Relaxed surfaces of Ag8BaS5 (P21/m)

Miller indices refer to the conventional cell with roughly a = 7.7 Å, b = 17.7 Å, c = 8.9 Å, beta = 107.9°. A slab's termination, or an adsorbate's site, needn't be the most stable one. Unless it was free, the lattice is the bulk crystal's, which may come from another functional.

A (021) slab (64 Ag, 8 Ba and 40 S atoms), relaxed in r2SCAN+rVV10 with the first 40 atoms held:
112
Lattice="7.7903 0 0 2.21 24.218 0 0 0 28.0165" pbc="T T F"
S 1.647 10.567 12.101
Ag 5.838 15.552 12.156
Ba 3.882 1.389 12.261
S 5.048 9.245 12.32
Ag 7.111 11.37 12.309
Ba 2.328 13.71 12.478
Ag 7.471 18.587 12.462
Ag 2.831 17.564 12.621
S 8.354 23.2 12.637
S 8.203 16.256 12.662
Ag 4.738 6.888 12.894
S 4.588 4.467 12.989
Ag 7.294 8.348 13.039
S 1.237 6.486 13.113
Ag 4.504 20.31 13.183
S 1.118 2.683 13.585
Ag 6.952 4.957 13.704
Ag 7.457 0.723 13.765
Ag 2.5 9.151 14.008
Ag 7.5 21.26 14.008
S 4.952 22.95 13.953
S 2.258 19.571 14.064
Ag 5.838 13.346 14.312
Ag 5.334 17.58 14.251
S 3.882 15.62 14.432
Ag 2.707 22.211 14.833
S 3.763 11.816 14.903
Ag 5.497 9.954 14.977
S 8.203 13.836 15.028
Ag 8.053 11.414 15.123
Ag 2.169 0.739 15.395
S 4.588 2.046 15.355
S 6.647 19.321 15.38
Ba 2.673 4.592 15.538
Ag 7.529 23.933 15.554
Ag 5.68 6.933 15.707
S 7.742 9.057 15.696
Ba 8.908 16.913 15.755
Ag 6.952 2.75 15.861
S 3.353 7.735 15.916
S 7.699 17 8.019
Ag 0.9 8.344 8.215
S 6.61 9.609 8.281
Ag 8.064 11.49 8.623
Ag 5.015 3.547 8.721
S 6.519 5.716 8.727
S 3.178 7.917 8.795
Ag 0.478 4.107 9.162
Ag 3.001 5.563 9.223
Ag 5.713 16.37 9.164
S 1.903 20.519 9.242
S 1.662 13.291 9.333
Ag 7.376 18.888 9.517
S 2.643 3.145 9.614
Ag 2.477 18.161 9.575
Ba 7.679 22.786 9.628
Ba 3.855 10.969 9.707
Ag 0.701 0.913 9.779
S 6.166 1.598 9.849
Ag 5.562 7.876 10.086
Ag 4.147 21.083 10.09
Ag 8.403 16.13 10.184
S 4.742 23.624 10.17
Ag 7.238 13.574 10.32
Ag 7.89 9.45 10.521
S 3.701 16.223 10.513
Ag 8.002 6.477 10.757
Ag 5.565 5.092 10.89
Ag 4.96 18.356 11.015
Ag 2.57 7.884 11.272
S 6.31 20.432 11.259
Ag 7.35 2.792 11.669
Ag 2.078 4.52 11.715
S 5.322 12.969 11.663
Ag 1.903 20.234 11.704
Ag 2.962 23.042 11.861
Ag 4.25 19.384 16.165
Ag 2.858 13.757 16.335
Ag 5.428 15.451 16.307
Ag 5.409 22.119 16.252
S 7.42 5.26 16.385
Ag 2.607 10.703 16.827
S 8.726 22.087 16.792
Ag 5.238 12.182 16.918
Ag 9.974 24.208 16.975
Ag 4.851 8.949 17.537
Ag 7.545 13.868 17.473
S 1.394 2.039 17.552
Ag 4.761 1.786 17.736
Ag 5.475 4.758 17.735
Ag 7.429 10.686 17.912
S 2.526 18.898 17.902
Ag 3.123 21.412 17.908
S 6.649 16.544 18.133
Ag 4.305 17.257 18.213
Ba 1.01 7.509 18.279
Ag 4.692 24.209 18.307
S 2.223 15.098 18.394
Ba 7.316 19.514 18.397
Ag 7.588 23.459 18.627
S 3.252 5.185 18.825
Ag 4.45 14.239 18.812
S 5.407 21.953 18.772
Ag 1.953 12.721 18.924
Ag 7.304 1.872 19.027
S 1.993 10.309 19.206
S 6.237 12.628 19.243
Ag 4.791 6.91 19.435
Ag 4.379 10.949 19.431
S 6.222 8.777 19.612
Ag 4.18 3.307 19.897
S 5.334 1.237 20.196

A (121) slab (96 Ag, 12 Ba and 60 S atoms), relaxed in r2SCAN+rVV10 with the first 82 atoms held:
168
Lattice="13.5491 0 0 -1.3824 19.8671 0 0 0 30.0459" pbc="T T F"
S 1.261 18.46 12.142
Ag 2.002 8.36 12.161
Ag 11.282 18.228 12.221
Ag 10.063 13.365 12.335
Ag 1.144 0.513 12.414
Ag -0.052 14.59 12.427
Ba 10.641 6.412 12.451
S 5.969 9.857 12.545
Ag 0.865 11.24 12.487
Ag 8.331 1.487 12.588
Ag 11.023 10.356 12.576
S 4.96 13.958 12.65
S 7.327 6.274 12.696
S 10.923 15.977 13.108
Ag 11.301 0.897 13.216
S -0.259 8.293 13.154
Ag 7.227 11.895 13.228
Ag 3.836 11.011 13.317
S 12.281 12.394 13.258
Ag 4.939 1.871 13.39
Ag 4.753 7.661 13.377
Ba 7.609 15.839 13.353
Ag 8.187 8.886 13.468
Ag 6.968 4.024 13.583
Ag 2.699 13.891 13.643
S 3.44 3.791 13.661
S -0.114 2.156 13.8
S 8.095 19.123 13.801
Ag -0.052 17.28 13.938
Ba 0.751 5.411 14.232
Ag 2.159 19.361 14.211
S 4.96 17.418 14.594
S 8.727 13.126 14.727
Ag 9.467 3.263 14.879
S 0.882 14.983 14.877
Ag 10.063 17.995 14.937
Ag 0 0 15.023
Ag 6.775 0 15.023
S 10.155 8.503 15.023
Ag 2.542 8.977 15.013
Ag -0.691 9.934 15.023
Ag 6.083 9.934 15.023
Ag 9.625 10.891 15.033
S 2.012 11.364 15.023
Ag 5.199 13.18 14.966
Ag 2.103 1.872 15.109
Ag 6.968 6.687 15.08
S 11.284 4.885 15.169
Ag 2.699 16.604 15.167
S 3.44 6.742 15.319
S 7.207 2.45 15.452
Ag 10.008 0.506 15.835
Ba 11.416 14.456 15.813
Ag 12.218 2.588 16.108
S 4.072 0.744 16.245
S 12.281 17.711 16.246
Ag 9.467 5.976 16.403
S 8.727 16.076 16.385
Ag 5.199 15.844 16.463
Ag 3.98 10.981 16.577
Ba 4.558 4.028 16.693
Ag 8.331 8.856 16.729
Ag 7.414 12.206 16.669
Ag 7.227 17.996 16.656
S -0.114 7.473 16.788
Ag 4.939 7.972 16.818
Ag 0.865 18.97 16.83
S 1.243 3.891 16.938
S 12.426 11.574 16.892
S 7.207 5.909 17.396
S 4.84 13.593 17.35
Ag 1.144 9.511 17.47
S 6.198 10.01 17.501
Ag 3.836 18.38 17.458
Ag 12.218 5.277 17.619
Ag 11.301 8.627 17.559
Ba 1.526 13.455 17.595
Ag 11.023 19.354 17.632
Ag 2.103 6.503 17.711
Ag 0.885 1.64 17.825
S 10.905 1.407 17.903
Ag 10.165 11.507 17.885
S 8.562 1.115 7.781
Ag 7.249 3.051 8.21
S 11.886 12.28 8.249
S 12.75 8.554 8.426
S 11.153 16.321 8.393
Ag 0.386 10.81 8.986
Ag -0.598 14.459 8.953
Ag 6.961 18.929 8.95
S 6.09 4.835 9.294
Ag 10.912 10.151 9.332
Ag 9.978 13.445 9.333
Ag 8.932 16.554 9.314
Ba -0.21 18.29 9.339
S 2.473 1.631 9.443
Ag 4.403 3.119 9.404
Ag 13.018 6.465 9.522
Ag 9.694 1.867 9.818
Ag 6.879 1.125 10.049
Ba 6.582 7.831 10.178
Ag 1.55 13.128 10.294
S 1.23 15.515 10.333
S 2.435 10.829 10.435
S 12.336 0.037 10.452
S 6.913 17.125 10.492
Ag -0.541 8.902 10.846
Ag 8.72 11.254 10.846
Ag 12.257 12.351 10.765
S 8.033 13.549 10.81
Ag 11.183 15.721 10.753
Ag 4.161 0.642 10.863
Ag 12.866 2.38 10.861
Ag 7.813 3.963 10.863
Ag 1.924 5.695 10.852
S 3.765 7.209 10.939
S 9.423 8.953 11.011
Ag 4.137 12.436 11.015
Ag 8.671 18.975 11.143
S -0.272 4.758 11.178
Ag 2.428 2.925 11.556
Ba 3.905 16.823 11.621
Ag 4.79 4.913 11.792
S 9.962 3.229 11.851
S 6.175 0.11 12.15
S 5.992 19.757 17.896
S 2.205 16.639 18.195
Ag 7.377 14.954 18.254
Ba 8.262 3.044 18.425
Ag 9.739 16.942 18.49
Ag 3.495 0.892 18.902
S 12.438 15.109 18.868
Ag 8.03 7.431 19.031
S 2.743 10.914 19.034
S 8.402 12.658 19.107
S 4.134 6.318 19.235
Ag 3.447 8.613 19.2
Ag 12.708 10.965 19.2
Ag 10.243 14.173 19.194
Ag 4.353 15.904 19.183
Ag -0.7 17.487 19.185
Ag 8.006 19.225 19.183
Ag 0.984 4.147 19.293
Ag -0.09 7.516 19.281
S 5.254 2.742 19.554
S 9.732 9.038 19.611
S -0.17 19.83 19.594
S 10.936 4.352 19.713
Ag 10.617 6.739 19.752
Ba 5.584 12.036 19.868
Ag 5.287 18.742 19.997
Ag 2.472 18 20.228
Ag -0.852 13.402 20.524
Ag 7.764 16.748 20.642
S 9.694 18.236 20.603
Ba 12.377 1.577 20.707
Ag 3.235 3.313 20.732
Ag 2.189 6.422 20.713
Ag 1.254 9.716 20.714
S 6.077 15.032 20.752
Ag 5.206 0.939 21.096
Ag 12.765 5.408 21.093
Ag 11.781 9.057 21.06
S -0.583 11.313 21.619
S 1.014 3.546 21.653
S 0.281 7.588 21.797
Ag 4.918 16.816 21.836
S 3.604 18.752 22.265

A (010) slab (32 Ag, 4 Ba and 20 S atoms), relaxed in r2SCAN+rVV10 with the first 29 atoms held:
56
Lattice="7.7903 0 0 -2.7901 8.4636 0 0 0 33.5614" pbc="T T F"
Ag -0.621 7.807 12.54
S 1.237 1.729 12.934
S -0.048 5.373 12.967
Ag 4.738 1.853 13.375
Ag 2.529 7.206 13.383
Ag 5.497 5.486 14.111
Ag 0 0 14.214
Ag 2.5 4.232 14.214
Ag -0.496 2.978 14.317
Ag 2.471 1.258 15.045
Ag 0.263 6.611 15.053
S 5.048 3.091 15.461
S 3.763 6.735 15.494
Ag 5.622 0.656 15.889
S 1.647 3.857 16.56
S 0.412 8.235 16.852
Ag 0.333 1.833 17.016
Ag -0.68 4.568 16.988
Ag -1.952 7.381 17.001
S 6.672 0.592 18.544
Ba 3.908 2.443 18.544
S 5.354 5.28 18.544
Ba 2.328 6.324 18.544
Ag 0.333 1.833 20.072
Ag -0.68 4.568 20.1
Ag -1.952 7.381 20.087
S 0.412 8.235 20.237
S 1.647 3.857 20.528
Ag 5.622 0.656 21.2
S 3.219 4.636 8.049
Ag 5.376 3.803 8.682
Ag 4.584 6.469 8.73
S -0.388 3.191 9.752
S -1.583 7.852 9.805
Ba 2.564 2.206 10.039
Ba 1.082 5.96 9.996
Ag 6.975 0.859 10.727
S 4.651 0.258 11.497
Ag 5.793 3.878 11.545
Ag 4.767 6.659 11.534
S 3.413 4.624 11.948
S 4.864 3.046 21.735
S 3.719 6.685 21.688
Ag 2.485 1.517 21.952
Ag 0.105 6.955 22.209
Ag -0.66 2.781 22.714
Ag -2.523 8.394 22.738
Ag 5.612 5.315 22.788
Ag 1.572 4.691 22.91
Ag 4.615 1.803 23.844
Ag 2.675 7.383 23.783
S 1.276 2.032 24.17
S -0.249 5.778 24.301
Ag -0.3 8.309 24.636
Ag 7.076 1.087 25.158
S 4.894 0.279 25.729

A (010) slab (64 Ag, 8 Ba and 40 S atoms), relaxed in r2SCAN+rVV10 with the first 29 atoms held:
112
Lattice="7.7903 0 0 -2.7901 8.4636 0 0 0 50.8813" pbc="T T F"
Ag 5.622 0.656 21.2
S 5.048 3.091 21.627
S 3.763 6.735 21.594
Ag 2.471 1.258 22.043
Ag 0.263 6.611 22.035
Ag -0.496 2.978 22.771
Ag 0 0 22.874
Ag 2.5 4.232 22.874
Ag 5.497 5.486 22.977
Ag 4.738 1.853 23.713
Ag 2.529 7.206 23.705
S -0.048 5.373 24.121
S 1.237 1.729 24.154
Ag -0.621 7.807 24.548
S 3.353 4.607 25.22
S 4.588 0.229 25.512
Ag 5.68 3.896 25.648
Ag 6.952 1.083 25.661
Ag 4.667 6.63 25.676
Ba 2.673 2.139 27.204
S -0.353 3.184 27.204
Ba 1.092 6.021 27.204
S -1.672 7.872 27.204
Ag 6.952 1.083 28.747
Ag 4.667 6.63 28.732
Ag 5.68 3.896 28.76
S 4.588 0.229 28.897
S 3.353 4.607 29.188
Ag -0.621 7.807 29.86
S 3.248 4.625 8.08
Ag 5.397 3.793 8.737
Ag 4.596 6.461 8.787
S -0.396 3.138 9.832
S -1.486 7.806 9.776
Ba 1.093 5.911 9.991
Ba 2.575 2.214 10.071
Ag 7.028 0.675 10.494
S 4.706 0.242 11.326
Ag 5.804 3.851 11.618
Ag 4.946 6.609 11.604
S 3.442 4.643 12.019
Ag -0.456 7.871 12.565
S 1.211 1.683 12.939
S 0.019 5.411 13.01
Ag 2.544 7.13 13.204
Ag 4.877 1.662 13.298
Ag 4.989 8.394 14.133
Ag -0.458 2.932 14.35
Ag 2.515 4.157 14.289
Ag 5.597 5.432 14.257
Ag 2.521 1.223 14.979
Ag 0.381 6.631 15.089
S 5.042 2.992 15.374
S 3.737 6.727 15.441
Ag 5.687 0.624 15.912
S 1.647 3.854 16.605
Ag -1.953 7.338 16.922
S 0.39 8.27 16.871
Ag 0.383 1.801 17.039
Ag -0.682 4.551 16.975
Ba 3.921 2.443 18.546
S 5.348 5.272 18.518
S 6.68 0.584 18.553
Ba 2.325 6.332 18.551
Ag 0.334 1.84 20.079
Ag -0.691 4.574 20.097
Ag -1.958 7.383 20.054
S 0.407 8.234 20.238
S 1.64 3.866 20.53
S 1.241 1.729 30.25
S -0.05 5.374 30.28
Ag 4.735 1.865 30.687
Ag 2.535 7.203 30.697
Ag 5.503 5.499 31.433
Ag 7.786 0.004 31.535
Ag 2.501 4.233 31.541
Ag -0.491 2.983 31.627
Ag 2.476 1.252 32.357
Ag 0.284 6.596 32.375
S 5.061 3.093 32.779
S 3.758 6.728 32.816
Ag 5.6 0.647 33.189
S 1.638 3.865 33.884
S 0.409 8.234 34.168
Ag 0.323 1.82 34.296
Ag -0.684 4.574 34.328
Ag -1.948 7.368 34.278
S 6.652 0.578 35.847
Ba 3.939 2.474 35.855
S 5.354 5.303 35.891
Ba 2.295 6.352 35.921
Ag 0.281 1.888 37.299
Ag -1.998 7.421 37.347
Ag -0.65 4.653 37.446
S 0.35 8.409 37.532
S 1.663 3.848 37.786
Ag 5.687 0.536 38.593
S 4.951 2.975 39.019
S 3.709 6.582 39.028
Ag 2.389 1.596 39.328
Ag 0.086 7.061 39.472
Ag -0.589 2.694 40.028
Ag 1.528 4.761 40.133
Ag 5.689 5.205 40.067
Ag -2.502 8.282 40.085
Ag 4.639 1.771 41.136
Ag 2.698 7.345 41.116
S 1.311 2.139 41.578
S -0.239 5.873 41.57
Ag -0.323 8.386 41.936
Ag 7.117 1.082 42.469
S 4.93 0.264 43.033

A (10-1) slab (64 Ag, 8 Ba and 40 S atoms), relaxed in r2SCAN+rVV10 with the first 48 atoms held:
112
Lattice="9.8303 0 0 0 17.3199 0 0 0 30.3727" pbc="T T F"
S 9.634 11.006 12.377
S 9.634 14.974 12.377
Ag 2.215 11.462 12.478
Ag 2.215 14.518 12.478
Ba 7.164 12.99 13.046
Ag 3.457 2.787 13.105
Ag 3.457 5.873 13.105
S 4.022 12.99 13.097
Ag 6.302 0.831 13.32
Ag 6.302 7.829 13.32
S 1.401 4.33 13.756
Ag 1.651 8.763 13.775
Ag 1.651 17.217 13.775
Ba 8.054 4.33 13.955
Ag 4.501 10.334 14.034
Ag 4.501 15.646 14.034
S 9.191 1.247 14.607
S 9.191 7.413 14.607
S 5.395 2.637 14.706
S 5.395 6.022 14.706
Ag 0.376 11.434 14.741
Ag 0.376 14.546 14.741
Ag 7.968 9.499 14.969
Ag 7.968 16.481 14.969
Ag 3.92 0.839 15.404
Ag 3.92 7.821 15.404
Ag 1.682 2.774 15.632
Ag 1.682 5.886 15.632
S 6.493 11.297 15.666
S 6.493 14.682 15.666
S 2.696 9.907 15.765
S 2.696 16.073 15.765
Ag 7.387 1.674 16.339
Ag 7.387 6.986 16.339
Ba 3.834 12.99 16.418
Ag 0.406 0.103 16.598
Ag 0.406 8.557 16.598
S 0.656 12.99 16.616
Ag 5.585 9.491 17.052
Ag 5.585 16.489 17.052
Ba 4.724 4.33 17.327
S 7.866 4.33 17.276
Ag 8.431 11.447 17.268
Ag 8.431 14.533 17.268
Ag 9.673 2.802 17.895
Ag 9.673 5.858 17.895
S 2.253 2.346 17.996
S 2.253 6.314 17.996
S 5.985 0.203 7.896
S 5.985 8.457 7.896
Ag 3.944 9.469 8.575
Ag 3.944 16.511 8.575
Ag 4.796 2.129 8.932
Ag 4.796 6.531 8.932
Ag 6.48 10.687 8.977
S 2.329 11.16 9.038
S 2.329 14.82 9.038
Ag 6.48 15.293 8.977
Ag 7.22 0.879 9.836
Ag 7.22 7.781 9.836
S 6.733 12.99 9.81
Ba 0.054 12.99 9.864
S 4.113 4.33 9.954
Ag 1.684 9.359 10.455
Ag 1.684 16.621 10.455
Ag 4.307 11.537 10.624
Ag 4.307 14.443 10.624
Ba 0.94 4.33 10.715
S 8.237 2.413 11.381
Ag 5.768 2.927 11.409
Ag 5.768 5.733 11.409
S 8.237 6.247 11.381
Ag 4.125 0.259 11.545
Ag 4.125 8.401 11.545
S 1.937 1.38 11.648
S 1.937 7.28 11.648
Ag 8.96 0.056 12.046
Ag 8.96 8.604 12.046
S 6.005 9.918 11.997
S 6.005 16.062 11.997
Ag 2.927 8.716 18.326
Ag 2.927 17.264 18.326
S 5.883 1.258 18.375
S 5.883 7.402 18.375
S 0.12 10.04 18.725
S 0.12 15.94 18.725
Ag 7.762 8.919 18.827
Ag 7.762 17.061 18.827
S 3.651 11.073 18.992
Ag 6.12 11.587 18.964
Ag 6.12 14.393 18.964
S 3.651 14.907 18.992
Ag 7.581 2.877 19.748
Ag 7.581 5.783 19.748
Ba 1.117 12.99 19.658
Ag 0.374 0.699 19.917
Ag 0.374 7.961 19.917
S 7.774 12.99 20.419
Ba 2.004 4.33 20.509
Ag 4.668 9.539 20.536
Ag 4.668 16.441 20.536
S 5.155 4.33 20.563
S 9.559 2.5 21.334
S 9.559 6.16 21.334
Ag 5.408 2.027 21.396
Ag 5.408 6.633 21.396
Ag 7.092 10.789 21.44
Ag 7.092 15.191 21.44
Ag 7.944 0.809 21.798
Ag 7.944 7.851 21.798
S 5.902 8.863 22.477
S 5.902 17.117 22.477

A (110) slab (64 Ag, 8 Ba and 40 S atoms), relaxed in r2SCAN+rVV10 with the first 40 atoms held:
112
Lattice="8.9117 0 0 2.439 18.834 0 0 0 29.4077" pbc="T T F"
Ag 2.716 16.067 12.242
Ag 7.275 13.701 12.784
S 3.148 4.718 12.929
Ag 4.361 13.685 12.893
S 7.692 4.372 12.997
Ag 6.196 6.281 13.105
Ag 10.202 13.544 13.189
S 5.118 8.468 13.297
S 1.255 8.467 13.383
Ba 5.278 2.336 13.455
Ag 9.333 6.123 13.496
S 3.134 11.686 13.611
S 7.657 17.779 13.629
Ba 1.097 2.223 13.717
Ag 7.609 8.775 13.665
S 3.794 17.717 13.689
Ag 10.214 18.196 13.656
S 7.999 11.601 13.809
Ag 5.928 16.014 14.24
Ag 3.236 6.511 14.704
Ag 8.912 15.928 14.704
Ag 2.983 15.841 15.168
S 7.385 1.42 15.598
Ag 7.775 4.246 15.743
Ba 5.376 10.798 15.69
S 5.118 14.138 15.719
S 3.339 1.335 15.797
Ag 7.609 13.659 15.751
S 10.166 14.076 15.779
Ag 6.052 6.898 15.912
S 5.218 4.554 16.025
Ba 10.107 10.685 15.953
S 1.355 4.554 16.111
Ag 7.621 18.311 16.219
Ag 9.188 6.74 16.303
S 7.692 8.65 16.411
S 3.325 8.303 16.479
Ag 4.551 18.17 16.515
Ag 10.548 18.155 16.624
Ag 6.196 15.788 17.166
S 3.303 18.031 7.725
Ag 0.547 1.595 7.977
Ag 9.986 17.423 8.353
Ag 5.507 17.62 8.602
S 0.629 3.93 8.845
S 5.687 4.176 8.928
Ag 1.372 6.823 9.002
S 7.749 16.808 8.978
S 7.859 7.394 9.11
S 3.737 7.451 9.272
Ba 7.816 13.619 9.296
Ag 2.485 9.48 9.441
Ag 7.885 9.864 9.372
S 9.926 11.364 9.376
S 5.725 11.224 9.652
Ba 3.417 13.17 9.715
Ag 7.428 2.621 9.855
Ag 4.636 2.33 9.952
Ag 1.9 2.41 10.186
Ag 2.992 18.535 10.218
Ag 8.5 18.759 10.362
Ag 7.424 5.349 10.581
Ag 4.395 5.106 10.808
Ag 5.939 8.049 10.801
S 10.101 14.721 10.983
Ag 1.43 4.965 11.091
S 5.672 14.85 11.205
Ag 8.926 7.944 11.275
S 3.3 0.945 11.448
Ag 5.402 17.319 11.48
S 7.884 0.974 11.664
Ag 2.943 7.581 11.659
Ag 4.142 10.331 11.668
Ag 8.333 16.29 11.746
Ag 6.897 10.997 11.772
Ag 10.104 10.745 11.879
Ag 5.397 2.162 17.503
Ag 8.57 1.93 17.692
Ag 2.461 2.636 17.759
Ag 3.474 5.426 17.782
S 7.437 12.031 17.84
Ag 3.506 14.52 17.764
Ag 9.591 15.217 17.968
S 3.286 12.018 18.11
S 3.178 16.967 18.135
Ag 6.374 4.981 18.171
Ag 9.24 4.838 18.335
Ag 4.889 8.194 18.335
S 7.882 17.057 18.291
Ag 1.971 7.896 18.517
Ag 7.896 7.556 18.835
Ag 6.059 13.569 19.157
Ag 9.151 12.889 19.433
Ag 8.059 10.277 19.48
Ag 4.874 10.792 19.497
Ag 2 10.597 19.57
S 0.694 1.4 19.888
Ba 5.508 18.087 19.902
S 5.399 1.366 19.98
Ag 4.423 3.579 19.971
Ag 7.293 2.942 20.058
Ba 9.991 17.924 20.238
S 7.777 5.348 20.257
S 2.985 5.539 20.276
Ag 1.689 3.504 20.373
S 5.963 8.852 20.416
Ag 3.405 13.517 20.353
Ag 5.341 6.357 20.457
S 9.748 8.749 20.489
S 10.084 14.816 20.658
S 5.329 15.131 20.919
Ag 7.71 14.889 21.004

A (110) slab (96 Ag, 12 Ba and 60 S atoms), relaxed in r2SCAN+rVV10 with the first 50 atoms held:
168
Lattice="8.9117 0 0 2.439 18.834 0 0 0 36.2115" pbc="T T F"
Ag 7.775 4.246 15.743
Ba 5.376 10.798 15.69
S 5.118 14.138 15.719
S 3.339 1.335 15.797
Ag 7.609 13.659 15.751
S 10.166 14.076 15.779
Ag 6.052 6.898 15.912
S 5.218 4.554 16.025
Ba 10.107 10.685 15.953
S 1.355 4.554 16.111
Ag 7.621 18.311 16.219
Ag 9.188 6.74 16.303
S 7.692 8.65 16.411
S 3.325 8.303 16.479
Ag 4.551 18.17 16.515
Ag 10.548 18.155 16.624
Ag 6.196 15.788 17.166
Ag 5.182 2.315 17.431
Ag 9.333 15.615 17.551
Ag 2.112 2.198 17.738
Ag 3.489 5.333 17.723
S 7.692 11.762 17.74
Ag 8.109 2.131 17.824
S 3.325 11.953 18.037
Ag 6.473 5.057 18.106
Ag 3.236 14.474 18.106
S 3.148 16.996 18.174
Ag 4.836 7.984 18.388
Ag 9.456 4.781 18.489
Ag 1.922 7.917 18.474
S 7.692 17.186 18.471
Ag 6.052 13.334 18.661
Ag 7.763 7.8 18.78
Ag 9.188 13.16 19.045
Ag 4.836 10.794 19.588
S 0.709 1.811 19.733
Ag 1.922 10.778 19.696
S 5.253 1.465 19.801
Ag 3.757 3.375 19.909
Ag 7.763 10.637 19.992
S 2.679 5.561 20.101
S 7.727 5.561 20.187
Ag 6.894 3.217 20.3
Ba 5.278 18.263 20.259
S 9.607 8.78 20.415
S 5.218 14.873 20.433
Ag 5.17 5.869 20.469
S 10.266 14.811 20.493
Ag 7.775 15.289 20.46
Ba 10.008 18.151 20.521
S 3.245 18.139 7.638
Ag 0.555 1.695 7.931
Ag 9.917 17.487 8.22
Ag 5.446 17.691 8.503
S 0.603 3.98 8.864
S 5.663 4.078 8.886
Ag 1.438 6.634 8.933
S 7.684 16.881 8.897
S 7.902 7.349 9.041
S 3.734 7.473 9.288
S 9.836 11.345 9.323
Ba 7.755 13.656 9.299
Ag 2.362 9.421 9.432
Ag 7.795 9.817 9.418
S 5.723 11.228 9.637
Ag 4.595 2.258 9.934
Ag 7.406 2.554 9.877
Ag 2.898 18.593 10.108
Ag 1.865 2.453 10.207
Ba 3.326 12.988 10.19
Ag 8.53 18.74 10.333
Ag 7.385 5.306 10.502
Ag 5.986 7.895 10.727
Ag 4.36 5.018 10.758
S 10.019 14.861 10.99
Ag 9.034 7.878 11.149
Ag 1.329 4.974 11.203
S 5.572 14.893 11.262
Ag 5.314 17.363 11.384
S 3.242 0.962 11.477
Ag 4.227 10.06 11.548
Ag 8.072 16.295 11.631
S 7.878 0.916 11.71
Ag 2.967 7.442 11.689
Ag 9.896 10.71 11.802
Ag 6.833 11.208 11.781
Ag 2.649 16.303 12.125
S 7.724 4.342 12.929
S 3.161 4.71 12.925
Ag 7.18 13.887 12.912
Ag 6.074 6.148 13.069
Ag 10.134 13.552 13.133
S 3.109 11.702 13.221
S 5.18 8.416 13.299
S 1.222 8.507 13.311
Ag 4.293 13.921 13.282
Ba 5.347 2.321 13.421
Ag 7.613 8.806 13.433
Ag 9.143 6.237 13.534
S 7.681 17.775 13.633
Ba 1.11 2.208 13.733
S 7.964 11.692 13.827
S 3.801 17.721 13.758
Ag 10.203 18.207 13.8
Ag 5.908 16.162 14.361
Ag 8.881 15.87 14.602
Ag 3.151 6.479 14.723
Ag 2.857 15.873 15.104
S 7.37 1.431 15.622
S 5.578 8.684 20.608
Ag 3.446 13.145 20.992
Ag 0.992 3.629 21.454
Ag 6.371 13.009 21.57
Ag 9.313 12.952 21.881
S 2.726 11.167 22.351
Ba 2.915 7.855 22.529
Ag 5.216 10.583 22.472
S 7.524 17.393 22.467
Ag 5.318 1.393 22.561
S 7.678 11.226 22.635
S 3.308 17.293 22.708
Ag 3.771 3.878 22.81
S 2.739 1.631 22.909
S 7.843 1.675 22.901
Ba 7.601 7.859 22.861
Ag 7 4.033 23.029
Ag 4.852 15.363 22.994
Ag 10.718 15.382 23.119
S 5.256 5.763 23.207
S 0.775 5.368 23.278
Ag 7.698 14.99 23.386
Ag 3.961 12.659 23.859
Ag 5.609 17.961 24.304
Ag 10.201 11.664 24.424
Ag 8.844 17.495 24.508
Ag 1.02 2.629 24.632
Ag 2.554 18.748 24.573
S 4.999 9.111 24.673
S 9.778 9.131 24.922
S 9.596 14.07 24.866
Ag 3.917 1.982 25.03
Ag 7.44 12.186 24.99
S 5.577 14.06 24.951
Ag 6.793 2.021 25.076
Ag 2.402 5.248 25.099
Ag 8.419 5.033 25.395
Ag 5.466 4.624 25.609
Ag 3.623 10.655 25.969
Ag 5.644 7.335 26.283
Ag 2.452 7.844 26.254
Ag 8.5 7.736 26.431
Ag 6.642 9.943 26.386
Ba 3.116 15.196 26.419
Ag 7.457 18.779 26.743
Ag 1.973 0.616 26.801
S 9.642 17.249 26.815
S 5.451 17.277 26.775
S 5.349 2.413 27.037
Ag 9.82 10.697 27.019
Ag 8.117 0.588 27.144
S 0.556 2.586 27.126
Ba 7.567 14.987 27.073
S 3.537 5.896 27.154
Ag 2.902 3.418 27.259
S 7.33 5.896 27.369
S 7.594 11.884 27.608
S 2.845 12.302 27.621
Ag 5.21 12.035 27.809
